Relaxed structures from a DFT study of SiMe3(OMe) adsorbed on α-cristobalite SiO2(101) with 4.9 single silanols per nm²

They can include metastable forms and reference structures, such as a clean host or a free molecule. Learned potentials proposed many of the starting structures, and made any amorphous part.

A slab (C4H28O65Si33), relaxed in r2SCAN+rVV10 with the first 40 atoms held:
130
Lattice="12.8567 0 0 -2.0524 12.6918 0 0 0 29" pbc="T T F"
H 7.08 2.814 5
H 3.353 5.987 5
H -0.375 9.16 5
H 8.755 12.333 5
H 1.73 0.184 5.474
H 10.859 3.357 5.474
H 7.132 6.53 5.474
H 3.405 9.703 5.474
O 5.86 1.102 6.332
O 2.133 4.275 6.332
O 11.262 7.448 6.332
O 7.535 10.621 6.332
Si 6.589 2.542 6.355
Si 2.862 5.715 6.355
Si -0.866 8.888 6.355
Si 8.264 12.061 6.355
Si 2.254 0.294 6.843
O 9.267 0.518 6.773
Si 11.383 3.467 6.843
O 5.539 3.691 6.773
Si 7.656 6.64 6.843
O 1.812 6.864 6.773
Si 3.929 9.813 6.843
O 10.941 10.037 6.773
O 0 2.816 6.898
O 9.129 5.989 6.898
O 5.402 9.162 6.898
O 1.675 12.335 6.898
Si 5.232 0.017 7.345
O 2.383 1.84 7.29
Si 1.505 3.19 7.345
O 11.512 5.013 7.29
Si 10.634 6.363 7.345
O 7.785 8.186 7.29
Si 6.907 9.536 7.345
O 4.058 11.358 7.29
O 7.806 2.577 7.414
O 4.078 5.75 7.414
O 0.351 8.923 7.414
O 9.48 12.096 7.414
Si 9.103 1.718 7.853
O 10.408 2.672 7.866
Si 5.377 4.892 7.852
O 6.681 5.846 7.865
Si 1.652 8.066 7.852
O 2.954 9.022 7.862
Si 10.779 11.237 7.853
O -0.776 12.193 7.863
O 5.264 0.663 8.821
O 1.492 3.82 8.832
O 10.663 7.003 8.821
O 6.944 10.178 8.823
O 10.589 10.655 9.349
O 8.891 1.15 9.351
O 5.174 4.325 9.353
O 1.477 7.504 9.355
O 5.511 8.492 10.229
O 1.718 11.705 10.211
Si 4.578 0.416 10.254
O 0.055 2.204 10.329
Si 0.849 3.617 10.298
O 9.216 5.345 10.254
Si 10.002 6.763 10.267
Si 6.276 9.919 10.261
O 3.576 1.633 10.589
O -0.142 4.843 10.644
O 8.973 7.97 10.581
O 5.242 11.115 10.588
Si 9.368 1.343 10.886
Si 5.666 4.515 10.883
Si 1.959 7.735 10.885
Si 11.059 10.874 10.886
O 10.834 0.715 11.108
O 7.138 3.894 11.099
O 3.428 7.121 11.137
O -0.323 10.269 11.135
O 2.078 9.306 11.248
O -1.69 12.442 11.246
O 9.486 2.901 11.293
O 5.787 6.076 11.286
O 5.732 0.399 11.39
Si 12.369 1.115 11.405
O 2.045 3.634 11.387
Si 8.682 4.302 11.374
O 11.159 6.807 11.39
Si 4.978 7.47 11.377
O 7.426 9.947 11.4
Si 1.219 10.667 11.36
Si 3.342 2.745 11.746
Si 8.749 9.078 11.742
Si 5.004 12.23 11.739
O 8.315 0.553 11.836
O 4.629 3.727 11.847
Si -0.359 5.981 11.788
O 0.911 6.976 11.845
O 10.013 10.082 11.836
O 8.952 5.031 12.798
O 5.214 8.173 12.832
O 1.441 11.375 12.815
O 12.479 1.705 12.912
O 8.41 8.324 13.148
H 3.26 1.079 13.235
H 0.495 1.966 13.227
O 3.003 2.005 13.155
H 6.12 8.123 13.17
H 4.983 10.571 13.239
H 2.341 11.331 13.164
O 4.686 11.486 13.155
O -0.541 5.34 13.262
H 8.785 7.442 13.265
H 6.106 2.057 13.527
H 11.427 5.026 13.456
H 8.789 4.465 13.601
H 6.257 5.147 13.947
H 10.338 2.563 14.205
H 9 1.416 14.378
C 6.105 1.924 14.612
H 6.541 0.948 14.838
C 9.466 2.306 14.807
O 8.561 3.415 14.797
H 5.062 1.909 14.936
C 6.27 4.974 15.026
Si 7.01 3.32 15.436
H 5.237 5.037 15.377
H 6.832 5.787 15.491
H 9.793 2.092 15.828
C 7.134 3.046 17.273
H 7.613 2.092 17.508
H 6.14 3.028 17.726
H 7.706 3.84 17.757

A slab (C4H28O65Si33), relaxed in r2SCAN+rVV10 with the first 40 atoms held:
130
Lattice="12.8567 0 0 -2.0524 12.6918 0 0 0 29" pbc="T T F"
H 7.08 2.814 5
H 3.353 5.987 5
H -0.375 9.16 5
H 8.755 12.333 5
H 1.73 0.184 5.474
H 10.859 3.357 5.474
H 7.132 6.53 5.474
H 3.405 9.703 5.474
O 5.86 1.102 6.332
O 2.133 4.275 6.332
O 11.262 7.448 6.332
O 7.535 10.621 6.332
Si 6.589 2.542 6.355
Si 2.862 5.715 6.355
Si -0.866 8.888 6.355
Si 8.264 12.061 6.355
Si 2.254 0.294 6.843
O 9.267 0.518 6.773
Si 11.383 3.467 6.843
O 5.539 3.691 6.773
Si 7.656 6.64 6.843
O 1.812 6.864 6.773
Si 3.929 9.813 6.843
O 10.941 10.037 6.773
O 0 2.816 6.898
O 9.129 5.989 6.898
O 5.402 9.162 6.898
O 1.675 12.335 6.898
Si 5.232 0.017 7.345
O 2.383 1.84 7.29
Si 1.505 3.19 7.345
O 11.512 5.013 7.29
Si 10.634 6.363 7.345
O 7.785 8.186 7.29
Si 6.907 9.536 7.345
O 4.058 11.358 7.29
O 7.806 2.577 7.414
O 4.078 5.75 7.414
O 0.351 8.923 7.414
O 9.48 12.096 7.414
Si 9.101 1.718 7.85
O 10.408 2.669 7.866
Si 5.379 4.893 7.851
O 6.681 5.85 7.862
Si 1.65 8.064 7.856
O 2.953 9.019 7.864
Si 10.779 11.24 7.856
O -0.772 12.19 7.864
O 5.244 0.654 8.825
O 1.546 3.811 8.832
O 10.666 6.995 8.827
O 6.939 10.177 8.823
O 8.857 1.148 9.342
O 5.202 4.329 9.353
O 1.454 7.502 9.36
O 10.578 10.696 9.368
O 0.064 2.155 10.232
O 9.226 5.305 10.234
O 5.454 8.509 10.209
Si 4.576 0.412 10.269
Si 0.879 3.557 10.276
Si 10.002 6.728 10.267
Si 6.254 9.916 10.254
O 1.741 11.682 10.253
O 3.563 1.618 10.612
O -0.135 4.778 10.585
O 8.976 7.931 10.599
O 5.24 11.125 10.59
Si 9.36 1.324 10.868
Si 5.665 4.548 10.89
Si 1.915 7.701 10.902
Si 11.031 10.892 10.912
O 10.83 0.688 11.032
O 7.136 3.938 11.148
O 3.395 7.107 11.143
O -0.351 10.288 11.153
O 9.49 2.881 11.283
O 5.783 6.116 11.267
O 2.013 9.266 11.296
O 5.748 0.426 11.383
Si 12.349 1.145 11.365
O 2.022 3.561 11.417
Si 8.69 4.281 11.38
O 11.154 6.743 11.402
Si 4.941 7.487 11.365
O 7.406 9.905 11.391
Si 1.198 10.655 11.39
O -1.729 12.444 11.352
Si 8.734 9.05 11.744
Si 4.999 12.238 11.743
O 8.333 0.532 11.842
Si 3.371 2.736 11.78
O 4.604 3.782 11.826
Si -0.378 5.875 11.75
O 0.876 6.896 11.845
O 9.986 10.07 11.842
O 12.504 1.937 12.766
O 8.934 4.978 12.837
O 5.169 8.206 12.815
O 1.394 11.354 12.853
O -0.71 5.111 13.149
O 4.639 11.494 13.147
H 3.083 1.085 13.245
O 3.262 2.03 13.23
H -0.391 4.201 13.226
H 9.841 4.924 13.172
H 6.069 8.153 13.166
O 8.414 8.309 13.162
H 4.948 10.585 13.249
H 2.304 11.393 13.179
H 8.714 7.396 13.251
H 7.759 11.577 13.526
H 12.425 1.387 13.587
H 9.869 1.969 13.985
H -0.868 12.228 14.216
H 10.709 11.017 14.401
C 7.774 11.428 14.608
O 12.233 0.306 14.8
H 8.248 10.466 14.815
C -1.724 11.934 14.822
H 6.736 11.37 14.946
C 9.89 1.783 15.062
Si 10.691 0.152 15.445
H 8.858 1.805 15.417
H 10.426 2.609 15.536
H -1.386 11.744 15.844
C 8.78 12.543 17.277
H 9.29 11.601 17.493
H 7.79 12.486 17.735
H 11.383 0.654 17.772

A slab (C4H28O65Si33), relaxed in r2SCAN+rVV10 with the first 40 atoms held:
130
Lattice="12.8567 0 0 -2.0524 12.6918 0 0 0 29" pbc="T T F"
H 7.08 2.814 5
H 3.353 5.987 5
H -0.375 9.16 5
H 8.755 12.333 5
H 1.73 0.184 5.474
H 10.859 3.357 5.474
H 7.132 6.53 5.474
H 3.405 9.703 5.474
O 5.86 1.102 6.332
O 2.133 4.275 6.332
O 11.262 7.448 6.332
O 7.535 10.621 6.332
Si 6.589 2.542 6.355
Si 2.862 5.715 6.355
Si -0.866 8.888 6.355
Si 8.264 12.061 6.355
Si 2.254 0.294 6.843
O 9.267 0.518 6.773
Si 11.383 3.467 6.843
O 5.539 3.691 6.773
Si 7.656 6.64 6.843
O 1.812 6.864 6.773
Si 3.929 9.813 6.843
O 10.941 10.037 6.773
O 0 2.816 6.898
O 9.129 5.989 6.898
O 5.402 9.162 6.898
O 1.675 12.335 6.898
Si 5.232 0.017 7.345
O 2.383 1.84 7.29
Si 1.505 3.19 7.345
O 11.512 5.013 7.29
Si 10.634 6.363 7.345
O 7.785 8.186 7.29
Si 6.907 9.536 7.345
O 4.058 11.358 7.29
O 7.806 2.577 7.414
O 4.078 5.75 7.414
O 0.351 8.923 7.414
O 9.48 12.096 7.414
Si 10.777 11.238 7.848
Si 9.108 1.721 7.85
O 10.409 2.678 7.862
Si 5.377 4.891 7.853
O 6.679 5.847 7.863
Si 1.649 8.064 7.852
O 2.952 9.019 7.865
O -0.773 12.189 7.865
O 5.256 0.628 8.838
O 1.541 3.839 8.82
O 10.675 7.011 8.819
O 6.901 10.163 8.836
O 5.188 4.305 9.347
O 1.445 7.483 9.346
O 10.545 10.667 9.339
O 8.941 1.158 9.353
O 0.14 2.131 10.224
O 9.188 5.349 10.195
Si 9.988 6.755 10.248
Si 4.614 0.405 10.298
Si 0.884 3.568 10.262
O 5.444 8.545 10.304
Si 6.257 9.948 10.301
O 1.757 11.694 10.324
O 3.603 1.629 10.608
O -0.167 4.748 10.603
O 8.977 7.963 10.583
O 5.277 11.178 10.664
Si 9.436 1.39 10.879
Si 5.671 4.528 10.877
Si 1.92 7.676 10.882
Si 11.063 10.846 10.86
O -0.331 10.188 11.02
O 10.905 0.773 11.125
O 7.145 3.916 11.117
O 3.386 7.045 11.111
O 9.554 2.961 11.245
O 5.787 6.098 11.227
Si 8.687 4.316 11.345
O 2.039 9.235 11.281
O -1.647 12.402 11.268
O 5.773 0.435 11.421
Si 12.459 1.107 11.368
O 2.041 3.611 11.392
O 11.138 6.742 11.389
Si 4.922 7.454 11.387
O 7.439 9.928 11.406
Si 1.192 10.609 11.385
Si -0.396 5.879 11.738
O 8.385 0.64 11.838
Si 3.364 2.75 11.752
O 4.629 3.753 11.844
O 0.866 6.884 11.825
Si 8.759 9.067 11.752
O 10.028 10.071 11.834
Si 5.077 12.32 11.807
O -0.161 1.805 12.825
O 8.898 5.035 12.799
O 5.048 8.047 12.892
O 1.339 11.266 12.861
H 0.75 1.774 13.153
O 3.007 2.026 13.169
H 9.794 4.98 13.158
O -0.727 5.159 13.166
H 8.652 7.365 13.196
H 5.923 8.3 13.207
O 8.5 8.318 13.171
H 3.42 1.173 13.344
H -0.405 4.257 13.281
H -1.055 8.943 13.316
O 4.972 11.707 13.296
H 4.173 11.231 13.541
H 1.078 10.627 13.567
H 2.586 6.728 14.051
C -0.689 8.704 14.314
H 3.656 9.441 14.329
H -0.707 7.617 14.44
O 0.64 9.214 14.446
H 1.194 6.16 14.978
C 2.097 6.772 15.027
H -1.35 9.162 15.054
C 3.235 9.604 15.324
Si 1.733 8.529 15.514
H 2.995 10.662 15.46
H 2.77 6.311 15.756
H 4.014 9.345 16.044
C 1.011 8.599 17.23
H 0.097 8.005 17.304
H 0.768 9.624 17.518
H 1.715 8.204 17.966

A slab (C4H28O65Si33), relaxed in r2SCAN+rVV10 with the first 40 atoms held:
130
Lattice="12.8567 0 0 -2.0524 12.6918 0 0 0 29" pbc="T T F"
H 7.08 2.814 5
H 3.353 5.987 5
H -0.375 9.16 5
H 8.755 12.333 5
H 1.73 0.184 5.474
H 10.859 3.357 5.474
H 7.132 6.53 5.474
H 3.405 9.703 5.474
O 5.86 1.102 6.332
O 2.133 4.275 6.332
O 11.262 7.448 6.332
O 7.535 10.621 6.332
Si 6.589 2.542 6.355
Si 2.862 5.715 6.355
Si -0.866 8.888 6.355
Si 8.264 12.061 6.355
Si 2.254 0.294 6.843
O 9.267 0.518 6.773
Si 11.383 3.467 6.843
O 5.539 3.691 6.773
Si 7.656 6.64 6.843
O 1.812 6.864 6.773
Si 3.929 9.813 6.843
O 10.941 10.037 6.773
O 0 2.816 6.898
O 9.129 5.989 6.898
O 5.402 9.162 6.898
O 1.675 12.335 6.898
Si 5.232 0.017 7.345
O 2.383 1.84 7.29
Si 1.505 3.19 7.345
O 11.512 5.013 7.29
Si 10.634 6.363 7.345
O 7.785 8.186 7.29
Si 6.907 9.536 7.345
O 4.058 11.358 7.29
O 7.806 2.577 7.414
O 4.078 5.75 7.414
O 0.351 8.923 7.414
O 9.48 12.096 7.414
Si 9.1 1.718 7.85
O 10.408 2.668 7.866
Si 5.38 4.893 7.851
O 6.68 5.85 7.863
Si 1.65 8.065 7.856
O 2.953 9.019 7.864
Si 10.78 11.241 7.855
O -0.772 12.191 7.864
O 5.251 0.648 8.827
O 1.54 3.799 8.837
O 10.664 7 8.825
O 6.938 10.175 8.824
O 8.849 1.149 9.339
O 5.201 4.327 9.352
O 1.455 7.504 9.361
O 10.582 10.7 9.366
O 9.238 5.291 10.22
O 5.455 8.504 10.208
Si 4.584 0.403 10.271
O 0.073 2.144 10.267
Si 0.882 3.547 10.287
Si 10.001 6.72 10.263
Si 6.254 9.913 10.255
O 1.743 11.676 10.252
O 3.572 1.612 10.608
O -0.131 4.769 10.595
O 8.959 7.907 10.604
O 5.24 11.118 10.597
Si 9.362 1.321 10.864
Si 5.672 4.543 10.887
Si 1.917 7.699 10.903
Si 11.033 10.882 10.912
O 10.83 0.677 11.002
O 7.144 3.934 11.139
O 3.395 7.102 11.142
O -0.346 10.283 11.152
O 9.5 2.877 11.279
O 5.785 6.11 11.267
O 2.017 9.262 11.303
O 5.747 0.41 11.393
Si 12.338 1.128 11.387
O 2.033 3.558 11.421
Si 8.699 4.274 11.371
O 11.156 6.741 11.395
Si 4.942 7.481 11.363
O 7.407 9.898 11.391
Si 1.201 10.652 11.391
O -1.739 12.427 11.381
Si 8.729 9.035 11.742
O 8.334 0.535 11.838
Si 3.382 2.728 11.775
O 4.615 3.772 11.827
Si -0.378 5.874 11.751
O 0.876 6.894 11.846
O 9.992 10.04 11.824
Si 5.009 12.232 11.751
O 12.446 1.905 12.799
O 8.941 4.983 12.823
O 5.172 8.196 12.815
O 1.396 11.356 12.853
H 3.112 1.059 13.217
O 3.263 2.01 13.22
H -0.423 4.2 13.228
H 9.849 4.94 13.154
O -0.717 5.118 13.153
H 6.073 8.136 13.162
O 8.404 8.31 13.168
H 2.304 11.383 13.184
O 4.671 11.493 13.163
H 8.616 11.84 13.241
H 8.703 7.398 13.264
H 4.965 10.579 13.256
H 12.505 1.366 13.63
H -1.359 10.388 14.064
C 8.375 11.794 14.304
H 7.78 10.89 14.464
H 7.741 12.653 14.539
O 12.763 0.477 14.987
H 10.425 9.376 15.024
C 11.005 10.302 15.034
H 1.542 1.702 15.143
H -0.141 12.661 15.243
Si 9.89 11.755 15.373
C 1.198 0.747 15.534
H -1.077 10.2 15.798
H 1.152 0.801 16.625
C 9.432 11.803 17.179
H 8.811 12.672 17.408
H 8.865 10.909 17.45
H 10.311 11.834 17.825

A slab (C4H28O65Si33), relaxed in r2SCAN+rVV10 with the first 40 atoms held:
130
Lattice="12.8567 0 0 -2.0524 12.6918 0 0 0 29" pbc="T T F"
H 7.08 2.814 5
H 3.353 5.987 5
H -0.375 9.16 5
H 8.755 12.333 5
H 1.73 0.184 5.474
H 10.859 3.357 5.474
H 7.132 6.53 5.474
H 3.405 9.703 5.474
O 5.86 1.102 6.332
O 2.133 4.275 6.332
O 11.262 7.448 6.332
O 7.535 10.621 6.332
Si 6.589 2.542 6.355
Si 2.862 5.715 6.355
Si -0.866 8.888 6.355
Si 8.264 12.061 6.355
Si 2.254 0.294 6.843
O 9.267 0.518 6.773
Si 11.383 3.467 6.843
O 5.539 3.691 6.773
Si 7.656 6.64 6.843
O 1.812 6.864 6.773
Si 3.929 9.813 6.843
O 10.941 10.037 6.773
O 0 2.816 6.898
O 9.129 5.989 6.898
O 5.402 9.162 6.898
O 1.675 12.335 6.898
Si 5.232 0.017 7.345
O 2.383 1.84 7.29
Si 1.505 3.19 7.345
O 11.512 5.013 7.29
Si 10.634 6.363 7.345
O 7.785 8.186 7.29
Si 6.907 9.536 7.345
O 4.058 11.358 7.29
O 7.806 2.577 7.414
O 4.078 5.75 7.414
O 0.351 8.923 7.414
O 9.48 12.096 7.414
Si 1.646 8.065 7.85
Si 9.105 1.718 7.856
O 10.408 2.673 7.864
Si 5.378 4.895 7.855
O 6.683 5.846 7.864
O 2.954 9.014 7.866
Si 10.781 11.239 7.851
O -0.774 12.195 7.863
O 5.263 0.654 8.825
O 1.536 3.828 8.825
O 10.653 6.995 8.827
O 6.943 10.146 8.837
O 1.395 7.496 9.339
O 8.909 1.157 9.361
O 5.181 4.355 9.367
O 10.602 10.673 9.352
O 0.054 2.157 10.209
O 1.784 11.636 10.219
Si 4.6 0.373 10.263
Si 0.853 3.565 10.256
O 9.202 5.329 10.25
Si 9.988 6.748 10.271
O 5.478 8.487 10.264
Si 6.286 9.892 10.286
O 3.558 1.559 10.604
O -0.161 4.771 10.598
O 8.974 7.955 10.609
O 5.271 11.112 10.595
Si 9.371 1.352 10.903
Si 5.631 4.537 10.912
Si 1.908 7.667 10.863
Si 11.074 10.887 10.887
O 3.377 7.024 11.001
O 10.85 0.754 11.142
O -0.31 10.279 11.137
O 7.11 3.939 11.15
O 9.472 2.915 11.304
O 2.046 9.223 11.28
O -1.67 12.454 11.268
O 5.754 0.394 11.395
Si 12.397 1.134 11.364
O 2.006 3.551 11.392
Si 8.658 4.306 11.39
O 5.715 6.081 11.384
O 11.152 6.756 11.393
Si 4.885 7.475 11.385
O 7.436 9.903 11.42
Si 1.244 10.62 11.37
Si 3.329 2.688 11.742
O 8.331 0.546 11.846
O 4.591 3.693 11.824
Si -0.392 5.886 11.751
O 0.882 6.88 11.838
Si 8.784 9.073 11.775
O 10.018 10.115 11.827
Si 5.025 12.218 11.751
O -0.231 1.848 12.816
O 4.991 8.258 12.794
O 1.484 11.33 12.821
O 8.853 5.011 12.851
H 0.669 1.788 13.164
O 3.006 1.962 13.168
H 9.761 5.037 13.183
O -0.731 5.149 13.164
H 3.233 5.511 13.241
H 8.515 7.403 13.219
O 8.662 8.355 13.221
H 4.976 10.541 13.224
H 2.393 11.286 13.154
O 4.687 11.462 13.153
H 3.3 1.048 13.261
H -0.434 4.236 13.26
H 5.046 7.728 13.632
H 6.198 4.16 14.038
C 3 5.44 14.304
H 2.433 4.516 14.451
H 2.344 6.275 14.558
H 5.125 3.077 14.916
C 5.681 4.015 14.988
O 5.295 6.872 15.008
H 6.914 8.122 15.15
H 7.3 6.402 15.339
Si 4.522 5.424 15.365
C 6.569 7.181 15.575
H 6.438 3.894 15.766
H 6.492 7.284 16.661
C 4.071 5.416 17.174
H 3.54 4.495 17.428
H 3.419 6.255 17.425
H 4.952 5.466 17.816
